Relaxed crystal structures

Sr4CoNbO8 (Cmmm), relaxed in r2SCAN+U:
{"group": "Cmmm", "cell": {"a": 5.456, "b": 12.667, "c": 5.44}, "sites": [["Sr", "4i", 0, 0.3515, 0], ["Sr", "4j", 0, 0.1441, 0.5], ["Co", "2a", 0, 0, 0], ["Nb", "2c", 0.5, 0, 0.5], ["O", "4i", 0, 0.1575, 0], ["O", "4j", 0, 0.3399, 0.5], ["O", "8o", 0.2467, 0, 0.2468]]}

La2CoGaO6 (R-3), relaxed in r2SCAN+U:
{"group": "R-3", "cell": {"a": 5.466, "c": 13.174}, "sites": [["La", "6c", 0, 0, 0.2495], ["Co", "3a", 0, 0, 0], ["Ga", "3b", 0, 0, 0.5], ["O", "18f", 0.5553, 0.0041, 0.2507]]}

BaBiCoO4 (P21/c), relaxed in r2SCAN+U:
{"group": "P2_1/a", "cell": {"a": 4.985, "b": 5.638, "c": 15.816, "beta": 88.42}, "sites": [["Co", "4e", 0.25, 0.1236, -0.0012], ["O", "4e", 0.5792, 0.131, 0.0623], ["O", "4e", 0.5731, 0.6292, 0.0638], ["Ba", "4e", 0.3279, -0.0034, 0.1923], ["O", "4e", 0.8227, 0.9849, 0.2638], ["Bi", "4e", 0.7894, 0.0229, 0.3906], ["O", "4e", 0.3668, 0.1077, 0.3897]]}

Bi2CoAlO6 (R3), relaxed in r2SCAN+U:
{"group": "R3", "cell": {"a": 5.378, "c": 13.246}, "sites": [["Bi", "3a", 0, 0, 0], ["Bi", "3a", 0, 0, 0.5019], ["Co", "3a", 0, 0, 0.225], ["Al", "3a", 0, 0, 0.7296], ["O", "9b", 0.5573, 0.0142, 0.9674], ["O", "9b", 0.9895, 0.446, 0.4673]]}

Ba4Bi2Co4O13 (P1), relaxed in r2SCAN+U:
{"group": "P1", "cell": {"a": 5.004, "b": 5.673, "c": 12.125, "alpha": 89.92, "beta": 85.6, "gamma": 90.62}, "sites": [["Co", "1a", 0.25, 0.125, 0], ["Co", "1a", 0.2503, 0.6247, -0.0001], ["Co", "1a", 0.75, 0.3728, 0], ["Co", "1a", 0.7496, 0.8765, 0.0001], ["O", "1a", 0.569, 0.1231, 0.0798], ["O", "1a", 0.5613, 0.6229, 0.0793], ["O", "1a", 0.0682, 0.3726, 0.0844], ["O", "1a", 0.0687, 0.8757, 0.0845], ["O", "1a", 0.4317, 0.8777, 0.9156], ["O", "1a", 0.4316, 0.3745, 0.9155], ["O", "1a", 0.9381, 0.6259, 0.9206], ["O", "1a", 0.9311, 0.1253, 0.9204], ["Ba", "1a", 0.2869, 0.1323, 0.2578], ["Ba", "1a", 0.8184, 0.6341, 0.2437], ["Ba", "1a", 0.2155, 0.134, 0.7423], ["Ba", "1a", 0.6902, 0.6346, 0.7564], ["O", "1a", 0.757, 0.0473, 0.355], ["O", "1a", 0.2524, 0.5778, 0.3568], ["O", "1a", 0.7121, 0.0571, 0.6485], ["O", "1a", 0.1738, 0.5741, 0.6394], ["Bi", "1a", 0.3903, 0.7208, 0.5004], ["Bi", "1a", -0.1589, 0.225, 0.5004], ["O", "1a", 0.2191, 0.0638, 0.4997]]}

La8Co3Ga5O24 (R-3), relaxed in r2SCAN+U:
{"group": "R-3", "cell": {"a": 5.483, "c": 52.868}, "sites": [["La", "6c", 0, 0, 0.0633], ["La", "6c", 0, 0, 0.3115], ["La", "6c", 0, 0, 0.5621], ["La", "6c", 0, 0, 0.8124], ["Ga", "3a", 0, 0, 0], ["Ga", "6c", 0, 0, 0.1253], ["Co", "6c", 0, 0, 0.2496], ["Ga", "6c", 0, 0, 0.3752], ["Co", "3b", 0, 0, 0.5], ["O", "18f", 0.5579, 0.0048, 0.0632], ["O", "18f", 0.5559, 0.0003, 0.3121], ["O", "18f", 0.5565, 0.0037, 0.5624], ["O", "18f", 0.5567, 0.0042, 0.8128]]}

Bi3CoWO9 (P21), relaxed in r2SCAN+U:
{"group": "P2_1", "cell": {"a": 5.471, "b": 5.509, "c": 12.565, "beta": 101.37}, "sites": [["Bi", "2a", 0.2485, 0.967, -0.0031], ["Bi", "2a", 0.9801, 0.46, 0.4005], ["Bi", "2a", 0.567, 0.4211, 0.6073], ["Co", "2a", 0.3283, 0.5139, 0.1675], ["W", "2a", 0.1707, 0.5223, 0.8275], ["O", "2a", 0.329, 0.5566, 0.006], ["O", "2a", 0.3365, 0.549, 0.3103], ["O", "2a", 0.0331, 0.5137, 0.6857], ["O", "2a", 0.2365, 0.7254, 0.4994], ["O", "2a", 0.7435, 0.7239, 0.4969], ["O", "2a", 0.0136, 0.7667, 0.1249], ["O", "2a", 0.9215, 0.7433, 0.8745], ["O", "2a", 0.5476, 0.8407, 0.1722], ["O", "2a", 0.3546, 0.8192, 0.8297]]}

Pb2CoNbO6 (I4mm), relaxed in r2SCAN+U:
{"group": "I4mm", "cell": {"a": 5.488, "c": 9.147}, "sites": [["Pb", "4b", 0, 0.5, 0], ["Co", "2a", 0, 0, 0.2342], ["Nb", "2a", 0, 0, 0.7142], ["O", "2a", 0, 0, 0.4256], ["O", "2a", 0, 0, 0.9103], ["O", "8c", 0.2497, 0.2497, 0.6649]]}

Bi2Co2Ga2O9 (Pbam), relaxed in r2SCAN+U:
{"group": "Pbam", "cell": {"a": 7.803, "b": 8.118, "c": 5.802}, "sites": [["Bi", "4g", 0.1647, 0.16, 0], ["Co", "4f", 0.5, 0, 0.2531], ["Ga", "4h", 0.3487, 0.3319, 0.5], ["O", "2b", 0, 0, 0.5], ["O", "8i", 0.368, 0.2, 0.2411], ["O", "4h", 0.1261, 0.4066, 0.5], ["O", "4g", 0.1419, 0.4256, 0]]}
